Relaxed structures from a DFT study of the aqueous equilibrium [Hg(H2O)6]²⁺ + C2H7NO ⇌ [Hg(C2H7NO)(H2O)3]²⁺ + 3 H2O; ligand, in any protonation state: ethanolamine

They can include metastable forms and fragments. Learned potentials proposed many of the starting structures.

A dissolved species (2 C, 17 H, 1 Hg, 1 N and 6 O atoms, charge +2, singlet), relaxed in B3LYP-D4 in a continuum of water:
27
pbc="F F F"
Hg 0.455 -0.756 0.467
N -0.73 1.003 1.067
C -1.772 1.535 0.147
C -1.224 2.335 -1.017
O -0.541 1.501 -1.967
H -0.07 1.748 1.318
H -1.175 0.717 1.944
H -2.422 2.21 0.724
H -2.384 0.695 -0.208
H -0.535 3.116 -0.651
H -2.074 2.829 -1.511
O -0.993 -2.583 1.488
O 1.77 -2.486 -0.251
O -0.873 -1.231 -1.69
O 1.873 -1.066 2.564
O 1.942 0.624 -1.149
H -0.5 1.959 -2.82
H -0.428 -3.317 1.78
H -1.537 -2.962 0.778
H 2.254 -2.877 0.498
H 2.456 -2.148 -0.852
H -0.294 -1.718 -2.296
H -0.846 -0.298 -1.998
H 1.407 -0.669 3.317
H 2.685 -0.54 2.476
H 1.151 1.079 -1.524
H 2.405 1.303 -0.635

A dissolved species (2 C, 15 H, 1 Hg, 1 N and 5 O atoms, charge +2, singlet), relaxed in B3LYP-D4 in a continuum of water:
24
pbc="F F F"
Hg 1.056 -0.75 -0.304
N -0.996 -1.387 0.007
C -2.08 -0.368 -0.105
C -2.197 0.556 1.09
O -1.11 1.492 1.154
H -1.154 -2.12 -0.691
H -1.042 -1.853 0.92
H -3.034 -0.911 -0.191
H -1.926 0.202 -1.031
H -3.145 1.105 0.989
H -2.236 -0.031 2.024
O 1.283 0.397 2.004
O 3.284 -0.749 -0.275
O 0.634 1.623 -0.988
O 1.555 -1.06 -2.769
H 1.415 2.16 -0.78
H 1.26 -1.939 -3.057
H 3.639 -0.454 -1.133
H 1.157 -0.265 2.702
H -1.377 2.251 1.695
H 3.627 -0.121 0.386
H -0.018 1.825 -0.279
H 0.996 -0.44 -3.265
H 0.407 0.836 1.901

A dissolved species (2 C, 13 H, 1 Hg, 1 N and 4 O atoms, charge +2, singlet), relaxed in B3LYP-D4 in a continuum of water:
21
pbc="F F F"
Hg -0.626 0.628 0.666
N 0.914 1.655 -0.463
C 1.983 0.763 -0.981
C 1.419 -0.38 -1.8
O 0.611 -1.201 -0.952
H 0.455 2.153 -1.234
H 1.313 2.372 0.151
H 2.546 0.378 -0.119
H 2.665 1.356 -1.61
H 2.257 -0.962 -2.216
H 0.815 0.009 -2.636
O -1.96 0.997 2.514
O 0.158 -1.323 1.925
O -2.645 -0.365 -0.129
H -2.818 -1.191 0.354
H -1.62 0.498 3.278
H -0.586 -1.85 2.26
H 0.522 -1.835 1.181
H -0.008 -1.717 -1.491
H -2.855 0.649 2.358
H -2.538 -0.634 -1.057

A dissolved species (2 C, 11 H, 1 Hg, 1 N and 3 O atoms, charge +2, singlet), relaxed in B3LYP-D4 in a continuum of water:
18
pbc="F F F"
Hg 1.084 -0.493 -0.462
N 0.807 1.213 0.789
C -0.626 1.483 1.088
C -1.335 0.234 1.576
O -1.282 -0.749 0.534
H 1.236 2.018 0.318
H 1.338 1.058 1.654
H -0.684 2.266 1.857
H -1.093 1.855 0.165
H -0.851 -0.154 2.488
H -2.381 0.489 1.81
O 1.842 -2.284 -1.399
O 0.016 -0.208 -2.677
H 1.147 -2.753 -1.898
H -0.629 0.517 -2.642
H 0.665 0.067 -3.345
H -1.444 -1.631 0.903
H 2.194 -2.928 -0.757

A dissolved species (2 C, 11 H, 1 Hg, 1 N and 3 O atoms, charge +2, singlet), relaxed in B3LYP-D4 in a continuum of water:
18
pbc="F F F"
Hg 1.079 -0.492 -0.47
N 0.822 1.2 0.805
C -0.608 1.484 1.106
C -1.333 0.238 1.577
O -1.29 -0.732 0.523
H 1.262 2.006 0.347
H 1.349 1.026 1.669
H -0.657 2.258 1.887
H -1.069 1.874 0.188
H -0.857 -0.168 2.485
H -2.376 0.503 1.812
O 1.847 -2.279 -1.412
O -0.003 -0.214 -2.673
H 1.177 -2.705 -1.98
H -0.647 0.513 -2.631
H 0.641 0.061 -3.346
H -1.464 -1.616 0.88
H 2.128 -2.956 -0.769

A dissolved species with 12 outer waters (2 C, 37 H, 1 Hg, 1 N and 16 O atoms, charge +2, singlet), relaxed in B3LYP-D4 in a continuum of water:
57
pbc="F F F"
Hg 0.787 0.303 0.412
N 1.522 1.571 -1.144
C 2.511 0.917 -2.031
C 1.971 -0.346 -2.68
O 1.63 -1.317 -1.693
H 0.707 1.916 -1.682
H 1.954 2.389 -0.671
H 3.407 0.689 -1.434
H 2.798 1.624 -2.826
H 2.745 -0.741 -3.36
H 1.08 -0.105 -3.282
O -0.421 1.945 1.96
O 1.002 -1.12 2.029
O -1.573 -0.466 -0.15
H -1.543 -1.435 0.003
H -1.086 1.466 2.507
H 0.105 -1.378 2.423
H 1.326 -1.95 1.569
H 0.834 -1.817 -2.013
H -0.953 2.475 1.32
H -1.681 -0.359 -1.127
O 2.822 3.71 0.291
H 2.518 3.541 1.218
H 2.487 4.593 0.074
O -0.97 2.453 -2.378
H -1.059 3.172 -3.021
H -1.41 2.77 -1.549
O -2.054 3.106 0.05
H -2.424 3.991 0.188
H -2.784 2.471 0.254
O -0.599 -2.575 -2.547
H -1.095 -1.755 -2.751
H -0.927 -2.855 -1.668
O -2.481 0.548 3.184
H -2.932 0.815 3.999
H -3.105 0.738 2.443
O 1.937 3.023 2.793
H 1.796 3.748 3.42
H 1.035 2.671 2.591
O 1.626 -3.153 0.467
H 1.929 -2.653 -0.316
H 2.293 -3.862 0.642
O -3.638 1.004 0.77
H -2.977 0.362 0.399
H -4.505 0.733 0.435
O -1.316 -1.921 2.92
H -1.578 -2.353 2.084
H -1.856 -1.098 2.998
O -1.863 -0.061 -2.841
H -2.795 -0.024 -3.102
H -1.56 0.882 -2.79
O -1.135 -3.181 0.235
H -0.169 -3.336 0.362
H -1.567 -4.045 0.305
O 3.396 -5.145 1.061
H 4.273 -4.819 1.316
H 3.568 -5.759 0.329

A dissolved species with 12 outer waters (2 C, 39 H, 1 Hg, 1 N and 17 O atoms, charge +2, singlet), relaxed in B3LYP-D4 in a continuum of water:
60
pbc="F F F"
Hg 0.178 -0.482 -0.063
N -1.931 -0.79 -0.084
C -2.889 0.322 0.14
C -2.981 0.785 1.581
O -1.813 1.499 1.99
H -2.078 -1.192 -1.027
H -2.104 -1.56 0.583
H -3.886 -0.042 -0.154
H -2.624 1.155 -0.525
H -3.86 1.444 1.662
H -3.143 -0.082 2.246
O 0.385 -0.035 2.46
O 2.23 -0.569 -0.57
O 0.003 2.218 0.082
O -0.31 0.23 -3.754
H 0.685 2.793 0.506
H -0.94 -0.45 -3.43
H 2.27 -0.678 -1.575
H 0.151 -0.85 2.975
H -2.04 2.108 2.739
H 2.774 0.239 -0.293
H -0.704 2.123 0.761
H -0.532 1.059 -3.265
H -0.429 0.525 2.454
O 0.467 -3.263 0.109
H 1.324 -3.514 0.484
H 0.552 -3.377 -0.87
O 0.565 -3.273 -2.602
H 1.184 -2.548 -2.876
H 0.796 -4.048 -3.136
O -2.477 3.157 4.013
H -2.382 4.094 3.777
H -1.916 3.044 4.796
O 4.038 -0.709 -4.921
H 4.543 0.106 -4.769
H 3.734 -0.636 -5.84
O -1.77 -3.213 1.619
H -0.989 -3.4 1.041
H -2.301 -4.022 1.625
O -0.865 2.582 -2.447
H -0.573 2.502 -1.503
H -1.817 2.759 -2.403
O 1.798 3.801 1.444
H 2.083 3.106 2.082
H 1.308 4.449 1.972
O 2.562 1.524 2.788
H 1.785 0.905 2.774
H 3.011 1.392 3.635
O -1.824 -1.908 -2.748
H -2.508 -2.336 -3.285
H -1.052 -2.523 -2.75
O 3.699 1.389 0.307
H 3.483 2.25 -0.083
H 3.383 1.448 1.242
O -0.328 -2.309 3.761
H -0.933 -2.699 3.083
H -0.885 -2.141 4.536
O 1.989 -1.011 -3.115
H 2.704 -0.879 -3.783
H 1.204 -0.469 -3.401

A dissolved species with 12 outer waters (2 C, 41 H, 1 Hg, 1 N and 18 O atoms, charge +2, singlet), relaxed in B3LYP-D4 in a continuum of water:
63
pbc="F F F"
Hg 0.06 0.179 -0.32
N -1.932 -0.385 0.133
C -3.016 0.629 0.149
C -3.088 1.434 1.432
O -1.98 2.323 1.569
H -2.148 -1.106 -0.579
H -1.883 -0.893 1.039
H -3.97 0.088 0.048
H -2.907 1.287 -0.725
H -4.025 2.012 1.409
H -3.13 0.752 2.3
O 0.483 1.81 2.729
O 2.143 0.705 -0.382
O -0.459 2.978 -0.573
O -0.124 0.408 -2.887
H 0.411 3.218 -0.199
H -0.491 -0.409 -3.296
H 2.443 0.696 -1.341
H 0.658 0.85 2.869
H -2.231 3.065 2.178
H 2.24 1.632 0.004
H -1.053 2.838 0.203
H -0.742 1.159 -3.066
H -0.416 1.868 2.334
O 1.047 -2.285 -0.44
H 1.742 -2.195 0.251
H 0.371 -2.917 -0.101
O 2.544 0.39 -2.957
H 1.574 0.523 -3.121
H 3.013 1.009 -3.537
O 0.99 -0.885 3.134
H 1.284 -1.069 4.039
H 1.757 -1.118 2.549
O -1.08 -3.834 0.326
H -1.069 -4.801 0.275
H -1.638 -3.519 -0.428
O -2.688 4.321 3.243
H -2.07 4.393 3.988
H -2.664 5.195 2.821
O -1.558 2.708 -3.046
H -1.202 2.92 -2.149
H -2.517 2.633 -2.926
O 5.489 -2.225 1.894
H 5.973 -2.546 1.116
H 6.056 -1.528 2.261
O 1.906 -2.44 -3.017
H 1.656 -2.455 -2.06
H 2.281 -1.545 -3.141
O 1.99 2.984 0.861
H 2.728 3.507 1.207
H 1.509 2.594 1.646
O -2.389 -2.586 -1.703
H -3.263 -2.843 -2.032
H -1.813 -2.487 -2.502
O -1.453 -2.049 2.455
H -0.563 -1.707 2.699
H -1.289 -2.777 1.82
O 2.933 -1.401 1.329
H 3.869 -1.66 1.504
H 2.95 -0.6 0.768
O -0.677 -2.128 -3.77
H -0.856 -2.385 -4.687
H 0.282 -2.333 -3.599
